Relaxed crystal structures

KNaGa2Te4 (C2/c), relaxed in r2SCAN+rVV10:
{"group": "C2/c", "cell": {"a": 11.561, "b": 11.856, "c": 15.847, "beta": 104.41}, "sites": [["Na", "8f", 0.4235, 0.2416, 0.1084], ["K", "8f", 0.2013, 0.0284, 0.6189], ["Ga", "8f", 0.3988, 0.1787, 0.834], ["Ga", "8f", 0.1565, 0.0773, 0.3509], ["Te", "4e", 0, 0.946, 0.25], ["Te", "4e", 0, 0.4644, 0.25], ["Te", "8f", 0.1972, 0.4288, 0.0543], ["Te", "8f", 0.2752, 0.2047, 0.2675], ["Te", "8f", 0.4467, 0.2988, 0.5521]]}

CsGaTe2 (C2/c), relaxed in r2SCAN:
{"group": "C2/c", "cell": {"a": 11.993, "b": 11.994, "c": 18.139, "beta": 99.48}, "sites": [["Cs", "8f", 0.4625, 0.1869, 0.1003], ["Cs", "8f", 0.2147, 0.063, 0.6068], ["Ga", "8f", 0.3963, 0.1894, 0.829], ["Ga", "8f", 0.1432, 0.0636, 0.3287], ["Te", "4e", 0, 0.9278, 0.25], ["Te", "4e", 0, 0.4461, 0.25], ["Te", "8f", 0.2085, 0.4373, 0.0825], ["Te", "8f", 0.2591, 0.1871, 0.2499], ["Te", "8f", 0.4573, 0.3131, 0.5801]]}

KNa3Ga4Te8 (P2), relaxed in r2SCAN+rVV10:
{"group": "P2", "cell": {"a": 7.296, "b": 9.796, "c": 7.322, "beta": 98.67}, "sites": [["K", "1a", 0, 0.56, 0], ["Na", "1c", 0.5, 0.8096, 0], ["Na", "1d", 0.5, 0.0599, 0.5], ["Na", "1b", 0, 0.3024, 0.5], ["Ga", "1a", 0, -0.0184, 0], ["Ga", "1c", 0.5, 0.2267, 0], ["Ga", "1d", 0.5, 0.4771, 0.5], ["Ga", "1b", 0, 0.7334, 0.5], ["Te", "2e", 0.233, 0.0925, 0.801], ["Te", "2e", 0.7263, 0.5973, 0.3074], ["Te", "2e", 0.6941, 0.3326, 0.7587], ["Te", "2e", 0.2006, 0.8493, 0.2697]]}

KNa3Ga4Te8 (C2), relaxed in r2SCAN+rVV10:
{"group": "C2", "cell": {"a": 11.072, "b": 9.785, "c": 9.567, "beta": 90.19}, "sites": [["K", "2a", 0, 0.565, 0], ["Na", "2b", 0, 0.0732, 0.5], ["Na", "4c", 0.2477, 0.8143, 0.2616], ["Ga", "2a", 0, -0.0046, 0], ["Ga", "2b", 0, 0.4864, 0.5], ["Ga", "4c", 0.2527, 0.2415, 0.2484], ["Te", "4c", 0.2101, 0.1153, 0.0121], ["Te", "4c", 0.215, 0.5996, 0.5226], ["Te", "4c", 0.4661, 0.3622, 0.2347], ["Te", "4c", 0.4671, 0.8422, 0.7246]]}

KNa3Ga4Te8 (P21), relaxed in r2SCAN:
{"group": "P2_1", "cell": {"a": 10.342, "b": 9.776, "c": 10.566, "beta": 90.75}, "sites": [["K", "2a", 0.0503, 0, 0.2899], ["Na", "2a", 0.2063, 0.2592, 0.9705], ["Na", "2a", 0.2944, 0.7178, 0.5401], ["Na", "2a", 0.4737, 0.5029, 0.2118], ["Ga", "2a", 0.0108, 0.4919, 0.2426], ["Ga", "2a", 0.239, 0.2405, 0.5126], ["Ga", "2a", 0.2632, 0.7326, 0.9857], ["Ga", "2a", 0.4859, 0.9844, 0.2598], ["Te", "2a", -0.0001, 0.6639, 0.4315], ["Te", "2a", 0.0566, 0.5775, 0.0098], ["Te", "2a", 0.2135, 0.3349, 0.2797], ["Te", "2a", 0.225, 0.8933, 0.7893], ["Te", "2a", 0.2754, 0.4039, 0.706], ["Te", "2a", 0.309, 0.7988, 0.2235], ["Te", "2a", 0.4318, 0.0671, 0.4937], ["Te", "2a", 0.4989, 0.1449, 0.0628]]}

KNa3Ga4Te8 (P21), relaxed in r2SCAN+rVV10:
{"group": "P2_1", "cell": {"a": 10.37, "b": 9.471, "c": 10.532, "beta": 90.95}, "sites": [["K", "2a", 0.0492, 0, 0.2887], ["Na", "2a", 0.2055, 0.2455, 0.9637], ["Na", "2a", 0.2972, 0.7247, 0.5412], ["Na", "2a", 0.4716, 0.4975, 0.204], ["Ga", "2a", 0.0149, 0.4931, 0.2427], ["Ga", "2a", 0.2383, 0.24, 0.5144], ["Ga", "2a", 0.2643, 0.7357, 0.9855], ["Ga", "2a", 0.4857, 0.9876, 0.2629], ["Te", "2a", 0.0023, 0.6667, 0.4337], ["Te", "2a", 0.0611, 0.5735, 0.0079], ["Te", "2a", 0.2151, 0.3303, 0.2792], ["Te", "2a", 0.2235, 0.9038, 0.7915], ["Te", "2a", 0.2749, 0.4093, 0.707], ["Te", "2a", 0.3093, 0.7976, 0.2247], ["Te", "2a", 0.4321, 0.0629, 0.4994], ["Te", "2a", 0.4966, 0.1559, 0.067]]}

KNa3Ga4Te8 (P422), relaxed in r2SCAN+rVV10:
{"group": "P422", "cell": {"a": 8.243, "c": 6.851}, "sites": [["K", "1a", 0, 0, 0], ["Na", "1b", 0, 0, 0.5], ["Na", "1c", 0.5, 0.5, 0], ["Na", "1d", 0.5, 0.5, 0.5], ["Ga", "2e", 0.5, 0, 0], ["Ga", "2f", 0.5, 0, 0.5], ["Te", "8p", 0.1765, 0.6699, 0.252]]}

KNa3Ga4Te8 (Cc), relaxed in r2SCAN+rVV10:
{"group": "Cc", "cell": {"a": 11.624, "b": 11.74, "c": 15.201, "beta": 101.06}, "sites": [["Na", "4a", 0.4235, 0.2216, 0.1084], ["Na", "4a", 0.4988, 0.1493, 0.3916], ["K", "4a", 0.1825, 0.049, 0.6222], ["Na", "4a", 0.7436, 0.0782, 0.8707], ["Ga", "4a", 0.3932, 0.1778, 0.835], ["Ga", "4a", 0.5944, 0.1903, 0.6445], ["Ga", "4a", 0.1424, 0.0749, 0.3545], ["Ga", "4a", 0.8467, 0.0645, 0.1592], ["Te", "4a", -0.0157, 0.9333, 0.2754], ["Te", "4a", -0.0151, 0.4559, 0.2268], ["Te", "4a", 0.2239, 0.4166, 0.0458], ["Te", "4a", 0.8201, 0.4617, 0.449], ["Te", "4a", 0.255, 0.1941, 0.2522], ["Te", "4a", 0.7262, 0.1909, 0.2508], ["Te", "4a", 0.4592, 0.3374, 0.5446], ["Te", "4a", 0.5682, 0.2651, 0.9509]]}
